Relaxed structures from a DFT study of the Co vacancy on Si-terminated fluorite CoSi2(111)

They can include metastable forms and reference structures, such as a clean host or a free molecule. Learned potentials proposed many of the starting structures, and made any amorphous part.

A slab (Co26Si54), relaxed in r2SCAN with the first 27 atoms held:
80
Lattice="5.638 -9.7653 0 5.638 9.7653 0 0 0 23" pbc="T T F"
Si 3.759 -6.51 6.5
Si 1.879 -3.255 6.5
Si 5.638 -3.255 6.5
Si 0 0 6.5
Si 3.759 0 6.5
Si 7.517 0 6.5
Si 1.879 3.255 6.5
Si 5.638 3.255 6.5
Si 3.759 6.51 6.5
Co 5.638 -7.595 7.267
Co 3.759 -4.34 7.267
Co 7.517 -4.34 7.267
Co 1.879 -1.085 7.267
Co 5.638 -1.085 7.267
Co 9.397 -1.085 7.267
Co 3.759 2.17 7.267
Co 7.517 2.17 7.267
Co 5.638 5.425 7.267
Si 5.638 -5.425 8.034
Si 3.759 -2.17 8.034
Si 7.517 -2.17 8.034
Si 1.879 1.085 8.034
Si 5.638 1.085 8.034
Si 9.397 1.085 8.034
Si 3.759 4.34 8.034
Si 7.517 4.34 8.034
Si 5.638 7.595 8.034
Si 5.638 -7.589 9.526
Si 3.761 -4.338 9.534
Si 7.514 -4.338 9.534
Si 1.884 -1.088 9.526
Si 5.638 -1.088 9.534
Si 9.392 -1.088 9.526
Si 3.747 2.164 9.544
Si 7.529 2.164 9.544
Si 5.638 5.438 9.544
Co 5.638 -5.429 10.348
Co 3.755 -2.168 10.348
Co 7.521 -2.168 10.348
Co 5.638 1.082 10.344
Co 3.756 4.342 10.344
Co 7.52 4.342 10.344
Co 1.86 1.074 10.382
Co 9.416 1.074 10.382
Co 5.638 7.618 10.382
Si 3.752 -6.5 11.147
Si 1.885 -3.266 11.147
Si 5.638 -3.255 11.13
Si 0 0 11.108
Si 3.771 0.001 11.147
Si 7.505 0.001 11.147
Si 1.886 3.266 11.147
Si 5.638 3.255 11.135
Si 3.753 6.499 11.147
Si 5.638 -5.403 12.636
Si 3.777 -2.181 12.636
Si 7.499 -2.181 12.636
Si 5.638 1.067 12.643
Si 3.743 4.349 12.643
Si 7.533 4.349 12.643
Si 1.867 1.078 12.66
Si 9.409 1.078 12.66
Si 5.638 7.61 12.66
Co 5.638 -3.255 13.412
Co 5.638 3.255 13.419
Co 3.728 0.026 13.454
Co 7.548 0.027 13.454
Co 1.887 3.216 13.454
Co 9.389 3.216 13.454
Co 3.797 6.524 13.454
Co 7.479 6.524 13.454
Si 5.638 -7.424 14.118
Si 3.749 -4.345 14.093
Si 7.526 -4.345 14.093
Si 2.027 -1.17 14.118
Si 9.248 -1.17 14.118
Si 5.638 -1.074 14.093
Si 3.809 2.199 14.091
Si 7.467 2.2 14.091
Si 5.638 5.367 14.091

A slab (Co26Si54), relaxed in r2SCAN with the first 27 atoms held:
80
Lattice="5.638 -9.7653 0 5.638 9.7653 0 0 0 23" pbc="T T F"
Si 3.759 -6.51 6.5
Si 1.879 -3.255 6.5
Si 5.638 -3.255 6.5
Si 0 0 6.5
Si 3.759 0 6.5
Si 7.517 0 6.5
Si 1.879 3.255 6.5
Si 5.638 3.255 6.5
Si 3.759 6.51 6.5
Co 5.638 -7.595 7.267
Co 3.759 -4.34 7.267
Co 7.517 -4.34 7.267
Co 1.879 -1.085 7.267
Co 5.638 -1.085 7.267
Co 9.397 -1.085 7.267
Co 3.759 2.17 7.267
Co 7.517 2.17 7.267
Co 5.638 5.425 7.267
Si 5.638 -5.425 8.034
Si 3.759 -2.17 8.034
Si 7.517 -2.17 8.034
Si 1.879 1.085 8.034
Si 5.638 1.085 8.034
Si 9.397 1.085 8.034
Si 3.759 4.34 8.034
Si 7.517 4.34 8.034
Si 5.638 7.595 8.034
Si 5.641 -7.584 9.522
Si 3.764 -4.347 9.532
Si 7.513 -4.338 9.536
Si 1.889 -1.091 9.528
Si 5.647 -1.085 9.532
Si 9.388 -1.093 9.522
Si 3.75 2.165 9.545
Si 7.522 2.167 9.547
Si 5.638 5.434 9.545
Co 3.767 -2.175 10.327
Co 3.76 4.339 10.343
Co 5.634 -5.425 10.358
Co 7.515 -2.167 10.358
Co 1.865 1.075 10.375
Co 5.63 1.077 10.361
Co 9.414 1.075 10.358
Co 7.521 4.351 10.361
Co 5.639 7.612 10.375
Si 7.519 -6.496 11.144
Si 9.385 -3.265 11.144
Si 1.892 -3.249 11.137
Si 3.76 -0.014 11.137
Si 7.514 0.006 11.149
Si 11.271 0.003 11.102
Si 5.637 3.256 11.132
Si 9.39 3.255 11.149
Si 5.632 -3.252 11.163
Si 5.637 -5.407 12.641
Si 3.762 -2.172 12.6
Si 7.501 -2.179 12.641
Si 1.939 1.127 12.64
Si 9.425 1.069 12.628
Si 3.739 4.351 12.646
Si 5.631 7.522 12.64
Si 5.622 1.065 12.662
Si 7.526 4.364 12.662
Co 7.508 -6.509 13.445
Co 1.909 -3.238 13.429
Co 9.391 -3.248 13.445
Co 3.759 -0.035 13.429
Co 5.63 3.259 13.415
Co 5.61 -3.239 13.476
Co 7.568 0.029 13.45
Co 9.397 3.197 13.45
Si 0.146 -0.085 13.765
Si 3.775 -4.417 14.08
Si 7.511 -4.337 14.109
Si 5.712 -1.061 14.08
Si 3.78 2.19 14.082
Si 7.477 2.193 14.065
Si 5.631 5.396 14.082
Si 5.65 -7.446 14.22
Si 9.274 -1.17 14.22

A slab (Co26Si54, net moment 1.8 μB), relaxed in r2SCAN with the first 27 atoms held:
80
Lattice="5.638 -9.7653 0 5.638 9.7653 0 0 0 23" pbc="T T F"
Si 3.759 -6.51 6.5
Si 1.879 -3.255 6.5
Si 5.638 -3.255 6.5
Si 0 0 6.5
Si 3.759 0 6.5
Si 7.517 0 6.5
Si 1.879 3.255 6.5
Si 5.638 3.255 6.5
Si 3.759 6.51 6.5
Co 5.638 -7.595 7.267
Co 3.759 -4.34 7.267
Co 7.517 -4.34 7.267
Co 1.879 -1.085 7.267
Co 5.638 -1.085 7.267
Co 9.397 -1.085 7.267
Co 3.759 2.17 7.267
Co 7.517 2.17 7.267
Co 5.638 5.425 7.267
Si 5.638 -5.425 8.034
Si 3.759 -2.17 8.034
Si 7.517 -2.17 8.034
Si 1.879 1.085 8.034
Si 5.638 1.085 8.034
Si 9.397 1.085 8.034
Si 3.759 4.34 8.034
Si 7.517 4.34 8.034
Si 5.638 7.595 8.034
Si 5.635 -7.594 9.526
Si 3.759 -4.351 9.534
Si 7.511 -4.332 9.52
Si 1.884 -1.089 9.527
Si 5.639 -1.085 9.539
Si 9.387 -1.084 9.52
Si 3.764 2.168 9.527
Si 7.527 2.176 9.534
Si 5.619 5.436 9.544
Co 3.753 -2.184 10.34
Co 5.647 1.097 10.34
Co 5.648 -5.434 10.358
Co 7.523 -2.173 10.359
Co 1.886 1.081 10.39
Co 9.409 1.081 10.358
Co 3.732 4.33 10.363
Co 7.508 4.346 10.364
Co 5.634 7.623 10.362
Si 5.641 -3.25 11.135
Si 0.01 0.018 11.133
Si 3.776 -0.01 11.106
Si 7.514 -0.005 11.135
Si 1.869 3.237 11.133
Si 5.632 3.261 11.144
Si 9.384 3.262 11.127
Si 3.764 6.507 11.138
Si 7.509 6.513 11.144
Si 5.535 -5.371 12.615
Si 3.789 -2.194 12.621
Si 7.497 -2.158 12.63
Si 5.674 1.071 12.621
Si 9.299 1.147 12.615
Si 3.726 4.37 12.633
Si 5.596 7.609 12.633
Co 1.865 1.094 12.744
Si 7.496 4.353 12.664
Co 3.789 -0.017 13.373
Co 9.348 3.283 13.427
Co 5.643 -3.27 13.452
Co 7.533 0.004 13.452
Co 5.565 3.271 13.451
Co 3.764 6.507 13.454
Co 7.467 6.566 13.451
Si 5.618 -9.538 13.683
Si 7.31 -6.606 13.683
Si 3.693 -4.287 14.086
Si 1.988 -1.101 14.076
Si 5.63 -1.08 14.063
Si 3.827 2.084 14.076
Si 7.438 2.201 14.086
Si 5.648 5.42 14.065
Si 7.526 -4.226 14.199
Si 9.303 -1.149 14.199

A slab (Co26Si54, net moment 1.3 μB), relaxed in r2SCAN with the first 27 atoms held:
80
Lattice="5.638 -9.7653 0 5.638 9.7653 0 0 0 23" pbc="T T F"
Si 3.759 -6.51 6.5
Si 1.879 -3.255 6.5
Si 5.638 -3.255 6.5
Si 0 0 6.5
Si 3.759 0 6.5
Si 7.517 0 6.5
Si 1.879 3.255 6.5
Si 5.638 3.255 6.5
Si 3.759 6.51 6.5
Co 5.638 -7.595 7.267
Co 3.759 -4.34 7.267
Co 7.517 -4.34 7.267
Co 1.879 -1.085 7.267
Co 5.638 -1.085 7.267
Co 9.397 -1.085 7.267
Co 3.759 2.17 7.267
Co 7.517 2.17 7.267
Co 5.638 5.425 7.267
Si 5.638 -5.425 8.034
Si 3.759 -2.17 8.034
Si 7.517 -2.17 8.034
Si 1.879 1.085 8.034
Si 5.638 1.085 8.034
Si 9.397 1.085 8.034
Si 3.759 4.34 8.034
Si 7.517 4.34 8.034
Si 5.638 7.595 8.034
Si 5.644 -7.591 9.523
Si 3.765 -4.356 9.531
Si 7.507 -4.332 9.518
Si 1.886 -1.082 9.526
Si 5.637 -1.089 9.532
Si 9.395 -1.081 9.521
Si 3.756 2.166 9.532
Si 7.535 2.16 9.541
Si 5.617 5.429 9.548
Co 3.753 -2.183 10.336
Co 5.64 1.084 10.335
Co 7.511 4.339 10.348
Co 5.657 -5.433 10.357
Co 7.521 -2.162 10.35
Co 1.885 1.086 10.401
Co 9.425 1.076 10.381
Co 3.712 4.33 10.37
Co 5.642 7.62 10.362
Si 5.636 -3.24 11.113
Si 9.399 -3.244 11.126
Si 3.761 -0.017 11.117
Si 7.513 0.006 11.132
Si 5.634 3.254 11.114
Si 9.384 3.268 11.129
Si 7.522 6.5 11.13
Si 0.028 0.014 11.164
Si 1.853 3.202 11.235
Si 5.621 -5.366 12.594
Si 3.792 -2.2 12.61
Si 7.508 -2.152 12.621
Si 5.679 1.058 12.628
Si 9.337 1.11 12.645
Si 7.518 4.321 12.645
Si 3.735 4.388 12.632
Si 5.626 7.526 12.611
Co 1.797 1.157 12.795
Co 5.637 -3.29 13.435
Co 3.784 -0.024 13.38
Co 7.541 0.012 13.447
Co 5.564 3.248 13.411
Co 7.495 6.509 13.436
Co 3.806 -6.519 13.457
Co 3.782 6.504 13.464
Si 0.028 -0.032 13.766
Si 3.679 2.145 13.797
Si 5.767 -7.444 13.902
Si 3.715 -4.328 14.084
Si 7.523 -4.192 14.09
Si 2.062 -1.18 14.139
Si 5.635 -1.096 14.053
Si 7.475 2.223 14.082
Si 5.667 5.384 14.072
Si 9.247 -1.166 14.247

A slab (Co26Si54), relaxed in r2SCAN with the first 27 atoms held:
80
Lattice="5.638 -9.7653 0 5.638 9.7653 0 0 0 23" pbc="T T F"
Si 3.759 -6.51 6.5
Si 1.879 -3.255 6.5
Si 5.638 -3.255 6.5
Si 0 0 6.5
Si 3.759 0 6.5
Si 7.517 0 6.5
Si 1.879 3.255 6.5
Si 5.638 3.255 6.5
Si 3.759 6.51 6.5
Co 5.638 -7.595 7.267
Co 3.759 -4.34 7.267
Co 7.517 -4.34 7.267
Co 1.879 -1.085 7.267
Co 5.638 -1.085 7.267
Co 9.397 -1.085 7.267
Co 3.759 2.17 7.267
Co 7.517 2.17 7.267
Co 5.638 5.425 7.267
Si 5.638 -5.425 8.034
Si 3.759 -2.17 8.034
Si 7.517 -2.17 8.034
Si 1.879 1.085 8.034
Si 5.638 1.085 8.034
Si 9.397 1.085 8.034
Si 3.759 4.34 8.034
Si 7.517 4.34 8.034
Si 5.638 7.595 8.034
Si 5.639 -7.597 9.548
Si 3.743 -4.349 9.517
Si 7.509 -4.338 9.536
Si 1.878 -1.083 9.548
Si 5.636 -1.093 9.536
Si 9.396 -1.085 9.531
Si 3.768 2.175 9.545
Si 7.536 2.168 9.534
Si 5.646 5.442 9.534
Co 5.613 -5.416 10.332
Co 3.754 -2.196 10.332
Co 7.516 -2.171 10.35
Co 5.657 1.088 10.328
Co 7.517 4.34 10.328
Co 3.771 4.355 10.328
Co 1.893 1.093 10.442
Co 9.404 1.076 10.372
Co 5.634 7.606 10.372
Si 7.511 -6.47 11.071
Si 5.637 -3.256 11.127
Si 9.38 -3.259 11.139
Si 3.791 -0.025 11.071
Si 7.505 -0.012 11.139
Si 11.273 -0.001 11.12
Si 5.645 3.259 11.13
Si 9.378 3.262 11.144
Si 7.514 6.491 11.144
Si 5.624 -5.441 12.609
Si 3.738 -2.174 12.609
Si 7.494 -2.183 12.632
Si 5.622 1.077 12.619
Si 9.335 1.097 12.642
Si 3.744 4.331 12.619
Si 7.514 4.338 12.624
Si 5.618 7.536 12.642
Co 3.641 0.062 13.33
Co 1.874 3.123 13.331
Co 5.616 -3.268 13.413
Co 9.385 -3.267 13.442
Co 7.501 -0.004 13.442
Co 5.634 3.253 13.422
Co 9.36 3.228 13.46
Co 7.476 6.492 13.46
Si 0.114 0.066 13.715
Si 7.494 -4.448 14.015
Si 5.533 -1.051 14.015
Si 3.799 2.193 14.013
Si 3.735 -4.354 14.061
Si 7.453 2.181 14.077
Si 5.615 5.365 14.077
Si 5.585 -7.384 14.218
Si 2.035 -1.236 14.218
Si 9.296 -1.143 14.188
